Relaxed structures from a DFT study of interstitial O in amorphous In-Ga oxide (In:Ga = 1:2)

They can include metastable forms and reference structures, such as a clean host or a free molecule. Learned potentials proposed many of the starting structures, and made any amorphous part.

A periodic cell (Ga48In24O109, charge -2), relaxed in HSE06:
181
Lattice="13.0232 0 0 0 13.0232 0 0 0 13.0232" pbc="T T T"
O 2.342 10.438 0.031
O 0.479 7.157 0.193
In 10.162 5.203 0.416
Ga 9.278 8.12 0.545
Ga 11.313 10.595 0.467
O 9.603 9.957 0.582
O 2.997 1.083 0.663
O 0.585 2.255 0.701
O 8.421 6.377 0.737
Ga 2.681 12.241 0.674
O 12.05 4.354 0.839
O 9.322 3.28 0.982
Ga 7.463 3.379 0.969
In 2.207 8.433 1.042
O 9.012 12.484 1.031
O 11.118 1.334 1.216
In 3.497 4.775 1.173
O 6.673 1.739 1.303
Ga 0.469 5.622 1.26
O 6.866 9.529 1.512
In 5.101 10.656 1.537
O 0.946 12.646 1.535
In 5.857 7.594 1.67
Ga 8.188 10.895 1.692
Ga 12.044 2.809 1.997
O 6.59 12.159 1.968
Ga 1.719 1.591 2.077
O 5.109 5.665 2.067
O 2.136 6.178 2.094
O 4.166 8.771 2.065
O 11.649 10.942 2.204
O 3.512 11.702 2.239
O 9.453 8.257 2.487
In 10.109 0.109 2.664
O 2.736 3.435 2.651
O 7.585 4.141 2.668
O 1.673 9.328 2.791
Ga 6.763 0.758 2.928
In 0.58 11.129 3.022
O 12.836 5.333 3.066
O 9.962 5.572 3.116
O 0.298 2.235 3.196
Ga 6.166 5.052 3.442
O 6.907 6.957 3.357
O 2.757 0.966 3.486
O 10.809 2.87 3.472
Ga 9.25 3.825 3.493
Ga 8.731 6.933 3.471
O 8.943 11.052 3.461
In 10.63 9.607 3.568
O 8.433 0.957 3.709
Ga 3.908 2.334 3.763
In 1.675 5.003 3.903
Ga 3.294 9.145 3.948
O 5.288 0.887 4.024
Ga 11.507 6.121 4.04
Ga 3.457 12.325 4.012
O 5.175 3.607 4.069
O 11.801 7.905 4.112
O 11.372 0.022 4.334
O 4.416 10.636 4.37
O 1.754 11.772 4.535
O 12.4 10.325 4.642
In 12.243 1.967 4.936
O 4.41 7.904 4.942
O 8.722 3.686 5.215
Ga 0.187 8.592 5.229
O 3.097 5.303 5.29
O 8.644 7.074 5.307
O 2.011 8.935 5.339
O 6.274 5.365 5.368
O 0.804 6.663 5.514
In 6.421 7.529 5.493
O 0.535 3.91 5.592
In 8.189 11.126 5.585
Ga 11.326 11.693 5.641
In 9.012 1.519 5.697
O 3.51 2.535 5.676
Ga 4.579 4.389 5.731
O 10.079 10.038 5.661
O 11.121 5.644 5.86
O 6.765 9.606 5.921
Ga 5.075 10.927 6.065
O 3.753 12.523 6.077
In 5.273 1.189 6.221
O 0.797 1.331 6.167
O 6.409 12.255 6.219
In 2.892 7.208 6.266
O 7.182 2.04 6.417
Ga 1.825 2.79 6.412
Ga 7.222 3.923 6.413
In 1.649 12.522 6.437
O 9.602 12.519 6.42
O 10.848 2.106 6.501
Ga 12.869 5.409 6.477
Ga 9.466 6.168 6.707
O 12.723 11.775 6.845
O 12.399 8.539 7.015
Ga 10.648 9.098 7.143
O 5.383 3.687 7.218
O 8.273 4.993 7.55
O 4.094 6.066 7.599
O 6.544 7.561 7.642
O 9.653 7.708 7.778
O 4.934 10.068 7.765
O 7.859 11.003 7.928
O 2.295 8.403 8.041
Ga 6.813 9.394 7.986
O 2.12 3.325 8.107
O 5.368 0.738 8.221
O 0.244 5.726 8.208
Ga 11.047 1.994 8.32
O 10.618 10.517 8.302
Ga 6.643 12.399 8.33
Ga 9.475 12.069 8.538
In 0.425 7.769 8.62
Ga 12.604 12.155 8.617
O 1.264 12.95 8.669
O 11.113 0.196 8.811
In 3.918 4.225 8.788
Ga 5.396 6.675 8.76
O 8.163 0.361 8.926
O 12.28 3.224 8.933
Ga 3.61 9.332 8.874
O 9.684 2.767 9.317
Ga 0.879 4.199 9.267
Ga 8.588 4.568 9.383
O 10.222 5.533 9.354
O 7.546 9.075 9.684
O 4.591 8.02 9.771
O 12.778 10.734 9.815
In 9.147 7.583 9.874
Ga 5.12 0.921 10.003
O 7.315 3.351 9.968
O 2.353 5.112 9.972
O 5.314 5.33 10.007
O 5.733 11.954 9.966
Ga 11.012 10.261 10.132
Ga 8.202 1.733 10.193
O 4.533 2.752 10.22
Ga 11.191 4.202 10.189
O 3.041 10.443 10.238
Ga 1.744 0.606 10.281
O 7.889 6.062 10.428
O 9.638 11.412 10.441
O 10.926 8.485 10.505
O 0.549 7.823 10.653
O 3.521 0.353 10.778
O 1.528 2.368 10.927
O 12.88 4.721 10.945
Ga 5.839 3.866 11.113
Ga 4.498 11.255 11.123
O 6.456 1.278 11.276
Ga 7.3 9.782 11.392
In 1.161 10.513 11.363
In 1.686 6.215 11.521
Ga 4.678 8.009 11.603
O 9.105 1.116 11.749
O 10.096 4.053 11.687
O 1.056 12.604 11.655
O 11.902 2.092 11.773
O 5.436 9.689 11.777
In 3.324 2.239 12.015
Ga 12.167 7.927 11.968
O 8.239 8.273 11.992
Ga 9.373 12.288 12.111
Ga 0.303 3.317 12.176
Ga 7.399 6.247 12.191
O 7.638 11.424 12.207
O 3.09 7.544 12.369
O 11.229 12.074 12.439
O 7.005 4.371 12.521
O 12.541 9.658 12.516
Ga 10.238 2.341 12.588
O 4.435 3.806 12.635
O 5.806 7.036 12.659
O 4.658 11.987 12.841
In 6.529 0.079 12.956
In 12.68 0.458 12.967
O 1.606 4.64 12.987
O 10.806 7.164 12.962
